Relaxed structures: amorphous Ge15Te50S35

A learned potential made each cell by melting and quenching, and DFT then relaxed it at 0 K.

A cell of the glass, with its volume free (15 Ge, 35 S and 50 Te atoms), relaxed in r2SCAN+rVV10:
100
Lattice="14.7869 0 0 0 14.7869 0 0 0 14.7869" pbc="T T T"
Te 11.058 5.669 0.008
Te 3.89 5.491 0.338
S 10.011 13.758 0.363
S 8.156 1.823 0.462
Ge 2.362 14.185 1.03
Ge 6.711 3.366 1.144
S 7.891 5.237 1.164
Te 1.335 8.374 1.355
Te 4.751 9.957 1.509
Te 12.744 10.993 1.628
S 2.908 1.459 1.652
Te 6.296 7.064 1.699
S 5.947 14.164 1.897
Te 7.332 11.005 2.042
S 11.758 6.494 2.283
Te 2.084 5.008 2.429
S 12.775 14.726 2.375
Ge 10.773 13.696 2.455
S 2.124 12.76 2.722
Ge 4.763 1.019 2.809
S 10.581 3.053 2.757
Te 8.417 8.65 3.013
S 10.707 11.566 3.044
S 5.875 2.915 3.193
Ge 10.826 5.065 3.698
S 9.32 14.679 3.813
Te 1.116 9.184 4.019
S 8.812 5.84 4.426
Ge 10.408 1.687 4.53
Ge 2.252 14.1 4.518
Ge 13.517 14.662 4.465
S 0.712 0.927 4.571
S 4.268 0.216 4.842
Te 3.25 5.816 4.821
S 13.641 12.525 5.021
Te 14.267 7.264 5.095
Te 12.007 8.915 5.139
Te 4.847 10.185 5.092
Te 6.769 8.427 5.498
S 12.32 1.338 5.669
S 11.729 4.906 5.752
S 9.021 2.501 6.082
S 2.306 12.672 6.222
Te 3.112 3.516 6.272
Ge 9.838 6.023 6.441
Te 9.397 11.61 6.393
Ge 0.159 12.525 6.848
Te 5.677 12.267 6.918
Te 0.466 3.625 7.041
Te 10.807 8.214 7.497
S 8.166 5.25 7.742
S 14.749 10.558 7.742
Te 4.765 7.122 7.831
Te 9.707 1.149 7.963
Te 11.198 12.859 7.968
S 14.268 14.282 8.06
Te 2.799 9.02 8.219
Te 7.497 10.868 8.311
S 7.667 14.741 8.355
Te 0.433 5.829 8.628
S 2.786 0.853 8.781
Te 12.526 10.677 9.173
Te 4.179 10.908 9.642
Ge 0.835 0.214 9.701
Ge 8.957 5.577 9.825
Te 11.552 5.989 9.776
Te 5.199 6.052 10.321
Ge 6.995 0.581 10.408
Te 13.876 2.008 10.445
S 5.707 2.433 10.391
S 10.14 10.328 10.492
Ge 4.051 0.964 10.619
S 8.838 3.623 10.864
S 5.324 13.91 10.903
Te 14.638 8.874 10.952
Te 1.14 4.802 11.143
Te 7.521 7.346 11.132
S 1.274 13.237 11.102
Te 9.321 12.884 11.474
S 8.576 0.493 11.948
Te 11.086 4.136 11.939
Te 2.016 7.435 11.873
Te 10.405 8.506 12.046
Te 12.783 14.766 12.132
Te 3.209 10.369 12.258
S 2.757 1.544 12.352
Te 7.387 11.253 12.702
Ge 2.003 14.306 12.906
Te 13.203 9.404 13.308
Te 13.527 5.446 13.421
Te 5.082 8.887 13.736
Te 11.602 12.2 14.03
Te 12.05 1.643 14.204
S 3.585 13.276 14.159
Te 8.947 9.64 14.273
S 5.019 3.477 14.44
Te 6.515 0.218 14.481
Te 14.36 3.038 14.559
S 0.509 14.473 14.572
Te 0.543 10.661 14.761

A cell of the glass, with its volume free (15 Ge, 35 S and 50 Te atoms), relaxed in r2SCAN+rVV10:
100
Lattice="14.6896 0 0 0 14.6896 0 0 0 14.6896" pbc="T T T"
S 2.094 8.443 0.172
Ge 0.292 1.509 0.631
S 13.048 0.469 0.806
S 1.819 14.608 1.027
Te 9.006 9.235 1.163
Te 13.127 10.445 1.341
Te 8.27 11.86 1.328
Te 5.748 14.191 1.255
Ge 3.707 1.042 1.365
S 10.039 2.115 1.606
Ge 13.431 4.589 1.672
S 8.755 5.464 1.753
S 14.29 6.66 1.827
Te 4.972 10.161 1.793
S 0.476 3.195 2.088
Te 10.786 12.972 2.19
S 4.886 6.142 2.533
S 6.59 3.03 2.656
Ge 10.017 3.929 2.923
Te 0.09 12.07 2.877
Ge 6.893 5.222 3.015
Te 9.209 0.349 3.154
Te 4.67 12.488 3.199
Te 13.321 14.531 3.155
S 3.296 1.693 3.479
S 12.067 4.679 3.454
Te 1.52 9.303 3.626
Te 11.786 9.436 3.572
S 6.998 9.328 3.704
Ge 5.205 2.465 4.316
S 1.79 5.538 4.462
Ge 4.001 5.855 4.587
S 7.6 5.914 5.012
Te 13.969 8.442 5.047
Te 8.668 12.365 5.136
Ge 6.597 7.947 5.309
Te 9.306 3.476 5.439
Te 1.755 13.221 5.554
S 4.82 4.137 5.747
Te 2.779 10.656 5.716
Te 10.893 1.204 5.847
Te 6.764 1.08 5.89
S 4.44 7.601 5.911
S 10.129 8.397 5.934
S 1.863 2.152 6.154
Te 13.76 12.846 6.332
Ge 1.5 4.356 6.362
S 11.509 7.08 6.641
Te 6.594 11.69 6.78
S 14.032 4.568 7.023
Te 4.983 14.011 7.047
Te 10.747 11.33 7.134
Te 7.852 8.55 7.551
S 2.45 5.366 8.134
Te 2.244 1.563 8.45
Te 10.969 1.757 8.562
Ge 12.282 8.01 8.598
Ge 0.302 5.613 8.748
S 14.526 7.765 8.734
Te 6.365 3.352 8.78
S 12.352 10.185 8.837
Te 14.067 13.363 9.083
Te 10.724 4.682 9.175
Te 1.767 10.527 9.201
Te 10.186 13.083 9.217
Te 14.328 1.389 9.298
Te 4.4 11.286 9.407
Te 7.941 1.164 9.49
Te 5.764 8.838 9.637
Te 8.159 11.212 9.89
S 11.116 7.1 10.223
S 14.51 4.674 10.723
Te 7.953 6.415 10.983
Te 5.816 4.627 11.158
S 3.061 3.43 11.288
S 2.493 7.21 11.326
Te 9.807 3.735 11.604
Te 6.378 0.193 11.763
Ge 1.712 5.165 11.851
Te 1.056 10.693 11.87
Te 3.092 14.232 11.891
S 11.515 1.967 12.044
Te 0.403 13.32 12.282
Te 10.287 14.58 12.391
Te 8.142 11.84 12.646
Te 13.377 7.697 12.745
Ge 2.614 1.897 12.875
S 4.643 9.902 13.019
S 0.386 1.984 13.138
Te 9.787 9.58 13.111
Ge 3.556 7.896 13.24
Te 7.217 7.524 13.469
Te 8.133 1.097 13.706
S 5.06 6.324 13.84
S 1.437 5.016 14.029
Te 11.402 6.407 14.152
S 3.767 11.086 14.404
S 3.913 2.675 14.539
S 12.33 4.193 14.455
Ge 0.466 6.978 14.494

A cell of the glass, with its volume free (15 Ge, 35 S and 50 Te atoms), relaxed in r2SCAN+rVV10:
100
Lattice="14.732 0 0 0 14.732 0 0 0 14.732" pbc="T T T"
Te 4.263 2.811 0.061
S 8.092 7.702 0.138
Te 10.708 0.727 0.652
Te 14.344 3.012 0.98
Ge 5.963 7.613 1.005
S 3.644 13.44 1.04
S 14.416 9.884 1.07
S 4.914 9.55 1.326
Ge 5.822 13.754 1.44
S 11.357 8.435 1.786
Ge 9.256 7.719 2.057
Te 13.533 0.053 2.236
S 6.365 1.046 2.21
S 10.611 2.419 2.462
Te 2.715 0.306 2.623
S 13.375 5.739 2.681
S 2.142 7.484 2.748
S 9.249 5.609 2.801
S 5.827 6.417 2.868
Ge 0.7 9.219 2.903
S 9.586 12.788 2.907
S 1.208 3.35 3.023
S 6.147 12.149 2.962
Ge 3.654 9.092 3.147
S 8.26 9.252 3.308
S 13.139 12.599 3.419
Ge 12.37 7.511 3.609
S 2.208 10.738 3.599
Ge 12.088 1.524 3.873
Ge 14.41 4.413 4.202
Ge 6.661 7.983 4.216
Ge 7.806 12.827 4.245
Ge 5.72 0.85 4.359
Ge 11.195 12.958 4.43
S 13.859 8.939 4.494
S 3.836 14.382 4.647
S 5.467 2.959 4.97
Ge 9.348 5.952 4.985
S 4.929 9.126 4.997
S 12.954 3.052 5.256
S 11.206 0.209 5.447
S 7.482 14.697 5.437
S 11.147 7.241 5.457
S 0.503 5.685 5.837
S 7.971 11.201 5.773
S 9.431 3.952 5.919
S 7.569 6.968 5.946
Te 0.421 13.304 5.935
Te 10.784 11.26 6.329
S 2.14 2.399 6.562
Ge 4.366 2.681 6.927
Te 13.538 11.458 7.22
Ge 1.233 4.245 7.4
Te 4.774 5.138 7.732
Te 7.197 12.495 7.923
S 5.024 0.929 8.048
Te 8.103 4.425 7.997
Te 2.138 13.625 8.077
Te 3.781 11.317 8.159
Te 11.171 1.931 8.438
Te 1.75 9.474 8.477
Te 12.31 4.962 8.577
Te 5.676 8.599 8.618
Te 9.714 6.758 8.668
S 2.583 5.381 8.76
S 14.505 3.778 9.028
Te 13.652 0.901 9.138
Te 13.739 7.455 9.341
Te 7.872 10.201 9.296
Te 7.457 1.576 9.475
Te 11.527 9.141 9.596
Te 12.861 12.966 9.593
Te 9.6 13.009 9.997
Te 3.49 2.282 10.567
Te 6.994 13.774 10.7
Te 9.904 1.989 10.931
Te 6.854 5.227 10.882
Te 5.494 7.664 11.227
Te 1.279 10.008 11.171
Te 1.017 13.503 11.21
Te 9.512 5.921 11.388
Te 13.286 5.632 11.899
Te 3.51 14.667 11.959
Te 10.616 9.306 12.249
Te 11.05 13.848 12.304
Te 4.188 10.954 12.393
Te 2.846 3.959 12.73
Te 12.492 3.169 13.217
Te 1.887 7.899 13.159
Te 12.07 11.346 13.328
Te 6.721 11.306 13.574
Te 1.189 1.414 13.999
Te 14.038 7.341 13.977
Te 0.22 13.385 13.963
Te 8.621 2.197 14.109
Te 10.279 4.47 14.212
S 4.939 6.407 14.201
Te 1.786 10.563 14.341
S 6.962 13.625 14.258
Te 6.475 4.455 14.634

A cell of the glass, with its volume free (15 Ge, 35 S and 50 Te atoms), relaxed in r2SCAN+rVV10:
100
Lattice="14.7097 0 0 0 14.7097 0 0 0 14.7097" pbc="T T T"
S 4.796 6.079 0.156
Te 4.209 8.59 0.91
Ge 8.93 9.074 0.905
S 11.502 12.345 1.225
Te 5.106 0.224 1.312
Te 13.698 0.72 1.392
Te 5.217 2.983 1.407
Te 8.165 6.723 1.54
S 3.116 10.847 1.546
Te 13.847 5.421 2.514
S 6.292 11.857 2.673
Te 0.347 12.778 2.752
S 8.777 14.429 2.784
Te 7.506 3.37 2.933
Ge 11.32 10.822 2.866
Ge 10.852 13.669 2.924
S 12.998 9.399 2.952
S 9.3 9.898 2.971
S 11.954 0.895 3.065
Te 1.111 2.198 3.259
Te 2.957 5.929 3.376
Te 2.491 14.425 3.358
Te 3.982 11.393 3.692
Ge 7.317 13.251 4.023
Te 11.834 4.453 4.071
Te 0.474 6.976 4.418
S 11.322 12.25 4.6
Te 1.012 10.942 4.814
S 6.138 0.241 4.938
S 8.584 6.865 4.88
Te 3.278 2.969 4.974
Te 12.382 8.218 5.07
S 6.619 3.534 5.26
S 6.233 9.415 5.568
Te 4.307 6.587 5.662
Te 12.796 2.558 5.85
S 8.082 12.473 5.988
Ge 7.825 5.164 6.121
S 0.821 12.773 6.388
S 3.351 1.154 6.574
Ge 7.731 8.081 6.558
S 9.725 4.248 6.815
S 4.39 12.197 6.836
Ge 7.343 14.438 6.766
S 9.338 0.702 7.192
Te 13.067 10.092 7.213
Ge 5.029 10.11 7.33
Te 3.201 4.717 7.422
Te 2.796 8.747 7.538
S 9.425 9.12 7.544
Te 1.112 1.054 7.657
Te 13.81 4.227 7.804
Te 11.939 6.308 7.787
S 6.902 6.387 7.79
Ge 2.381 12.414 7.964
Ge 9.124 2.651 8.274
S 6.004 14.284 8.533
Te 12.865 14.567 8.525
Te 13.911 7.915 8.921
S 7.1 3.05 9.136
S 9.089 12.166 9.061
Ge 8.34 10.092 9.248
S 2.181 14.279 9.23
S 6.131 9.671 9.253
Te 2.168 10.507 9.67
S 10.762 2.979 9.802
Te 3.968 6.52 9.795
Ge 6.796 1.001 10.024
Te 12.953 11.774 9.99
Te 10.275 5.225 10.55
S 8.737 0.474 11.012
Te 13.027 0.855 11.035
Te 0.232 5.582 10.974
S 8.985 8.989 11.097
Ge 8.525 12.982 11.062
Te 4.936 4.421 11.408
S 5.152 1.072 11.522
S 6.469 12.256 11.485
Te 13.397 9.504 11.648
Te 1.235 2.588 11.832
Te 2.402 7.721 11.923
Te 14.27 13.314 12.14
S 10.044 12.356 12.564
Ge 5.588 13.912 12.73
Ge 9.269 10.297 12.923
Te 4.334 9.523 12.978
Te 3.267 12.793 13.18
Te 3.048 4.134 13.349
Te 10.275 4.876 13.313
Te 13.761 6.261 13.439
Te 1.64 0.421 13.635
Te 6.949 6.071 13.841
Te 14.42 10.653 14.028
Te 10.325 0.955 14.169
Te 8.356 3.055 14.154
S 10.701 9.152 14.195
Te 12.45 2.683 14.416
S 7.559 10.346 14.355
S 6.939 14.359 14.442
Te 0.802 8.056 14.634

A cell of the glass, with its volume free (15 Ge, 35 S and 50 Te atoms), relaxed in r2SCAN+rVV10:
100
Lattice="14.7547 0 0 0 14.7547 0 0 0 14.7547" pbc="T T T"
Ge 9.21 2.919 0.016
Te 4.964 6.368 0.023
Te 4.613 3.604 0.52
S 11.21 3.832 0.494
Te 11.399 14.559 0.537
S 1.248 5.284 0.891
Te 12.803 10.108 0.913
S 14.326 1.956 1.441
Te 8.197 6.627 1.422
Te 0.274 7.392 1.495
Ge 12.083 2.078 1.608
S 8.232 1.873 1.711
Te 1.531 11.677 1.848
S 6.055 10.02 2.258
S 9.537 10.466 2.26
Te 13.058 13.173 2.283
Ge 0.535 3.756 2.396
Te 6.321 3.178 2.53
Te 2.762 9.165 2.544
S 4.211 14.545 2.641
S 7.608 13.392 2.719
S 4.593 6.725 2.784
S 10.143 6.985 2.934
Ge 6.461 7.864 2.904
S 12.808 9.499 3.231
Ge 7.686 11.208 3.242
S 2.361 3.015 3.423
S 11.25 2.139 3.682
S 13.82 4.787 3.679
Te 2.309 13.535 3.742
Ge 10.95 10.518 3.984
Ge 5.895 14.021 4.051
Te 11.531 12.976 4.625
Ge 12.981 3.023 4.767
Ge 9.27 7.481 4.907
S 7.066 7.606 5.031
S 14.289 1.256 5.114
Te 3.04 9.705 5.231
S 5.229 12.254 5.271
Ge 1.542 2.218 5.366
S 12.894 7.129 5.519
Te 6.155 1.278 5.755
S 10.096 9.439 5.764
Te 7.369 11.221 5.815
Te 2.14 7.162 5.911
S 2.935 0.794 6.186
Te 8.795 1.694 6.352
S 9.482 5.845 6.416
S 1.142 4.101 6.547
S 12.252 3.599 6.79
Ge 11.671 5.765 6.8
Te 4.797 4.133 7.413
Ge 13.51 7.988 7.5
Te 2.011 12.976 7.516
S 13.034 10.141 7.692
Te 10.083 12.713 7.71
S 0.927 7.507 7.947
Te 4.845 6.763 8.166
S 1.758 10.663 8.33
Te 12.576 13.858 8.356
Ge 1.39 3.415 8.633
Te 8.723 0.243 8.657
Te 5.436 10.968 8.733
S 12.119 6.734 8.772
S 0.194 1.591 9.194
S 3.547 3.195 9.237
Te 14.499 10.623 9.641
S 11.678 2.928 9.756
S 0.197 4.888 9.829
Te 2.645 14.056 9.98
Te 5.391 13.516 10.059
Te 6.745 6.366 10.214
Te 7.926 9.346 10.191
S 7.322 2.368 10.349
Ge 13.806 3.058 10.471
Te 9.215 11.929 10.599
Te 4.07 9.723 10.803
Te 11.923 14.499 10.905
Te 10.641 4.648 11.102
Ge 8.725 3.075 11.84
Te 10.004 8.254 11.797
Te 5.256 1.289 12.011
Te 4.697 5.698 11.974
Te 1.831 11.681 12.001
Te 1.472 7.286 12.132
Te 13.631 8.296 12.169
Te 12.319 12.086 12.241
Te 1.911 3.144 12.76
Te 13.956 2.89 13.025
Te 5.876 10.328 12.985
S 9.519 1.382 13.132
Te 2.819 0.602 13.443
Te 8.577 11.609 13.427
Te 14.616 13.025 13.471
S 7.945 4.319 13.587
Te 2.611 9.272 13.684
S 9.293 9.315 13.848
Te 6.591 14.469 13.966
Te 4.783 12.488 14.498
Te 12.533 7.391 14.611

A cell of the glass, with its volume free (15 Ge, 35 S and 50 Te atoms), relaxed in r2SCAN+rVV10:
100
Lattice="14.701 0 0 0 14.701 0 0 0 14.701" pbc="T T T"
S 5.298 2.321 0.145
S 14.055 11.302 0.273
Ge 12.105 10.21 0.485
S 13.265 0.315 0.697
Te 7.379 1.22 0.794
Te 1.791 7.559 0.992
Te 5.353 4.573 1.096
Te 9.567 7.054 1.443
S 9.855 14.356 1.445
Ge 13.964 13.09 1.617
Te 2.469 4.465 1.893
Te 12.139 5.849 1.903
S 7.967 10.993 2.102
S 2.588 2.018 2.348
Te 3.416 9.304 2.362
S 11.487 9.578 2.518
S 1.344 13.229 2.466
Ge 8.32 13.16 2.632
S 6.491 14.402 2.723
S 14.52 4.462 2.798
Te 5.685 7.471 2.801
S 10.501 0.8 3.011
Te 9.099 3.019 3.257
S 12.546 12.902 3.306
Te 8.141 5.937 3.691
S 0.217 10.054 3.824
Ge 12.795 10.766 3.906
S 14.389 1.205 4.36
Ge 3.44 1.936 4.381
Ge 8.129 10.835 4.357
S 5.619 2.453 4.516
Ge 1.055 14.138 4.495
S 9.217 12.778 4.643
Ge 14.529 5.547 4.71
Te 11.253 3.699 4.783
S 12.926 7.122 4.946
S 1.604 6.885 5.027
Te 5.425 4.808 5.104
S 3.17 14.54 5.124
Te 5.625 10.939 5.16
Ge 0.009 8.435 5.363
Te 9.556 8.869 5.443
S 2.456 3.361 5.811
Ge 0.464 2.401 6.071
S 0.373 12.715 6.096
Te 11.631 10.504 6.243
Te 5.76 8.436 6.318
S 11.944 14.236 6.437
S 13.954 4.231 6.47
Te 9.675 3.188 7.066
S 8.445 14.445 7.228
Ge 13.922 14.108 7.437
Te 14.572 9.318 7.797
Te 5.835 5.038 7.859
S 0.352 1.266 7.979
Te 5.004 0.552 8.131
Ge 10.465 14.476 8.102
Te 2.625 9.893 8.226
Te 10.034 6.299 8.286
Te 5.502 12.264 8.445
Te 3.441 6.177 8.727
Te 9.604 9.036 9.041
Te 7.529 1.193 9.12
Te 5.842 9.289 9.054
Te 10.967 2.041 9.255
S 10.378 12.672 9.45
S 14.195 13.173 9.457
Te 2.563 3.958 10.117
Te 13.786 4.897 10.17
Ge 12.307 12.638 10.511
Te 3.554 0.716 10.75
Te 11.055 5.42 10.655
Te 1.934 10.688 10.733
Te 7.217 5.439 10.839
S 12.811 10.528 11.042
Te 0.762 7.85 11.183
Te 4.88 12.706 11.214
S 9.531 8.704 11.442
Te 6.484 2.873 11.642
Te 5.029 6.839 11.905
Te 6.689 10.466 12.013
S 13.945 1.944 12.163
S 14.35 5.859 12.257
S 11.896 13.896 12.307
Ge 11.241 9.753 12.433
Te 8.893 2.176 12.849
Te 3.221 4.732 12.757
Te 2.504 8.851 13.14
Ge 13.761 0.001 13.235
S 0.98 13.545 13.168
Te 6.679 14.127 13.238
Te 2.582 0.662 13.57
Te 0.692 3.026 13.8
S 12.379 8.421 13.856
S 10.415 11.121 14.013
Te 8.975 4.929 14.309
Te 5.27 10.183 14.41
Te 11.626 4.017 14.563
Te 4.538 13.051 14.568
Te 6.256 7.368 14.652
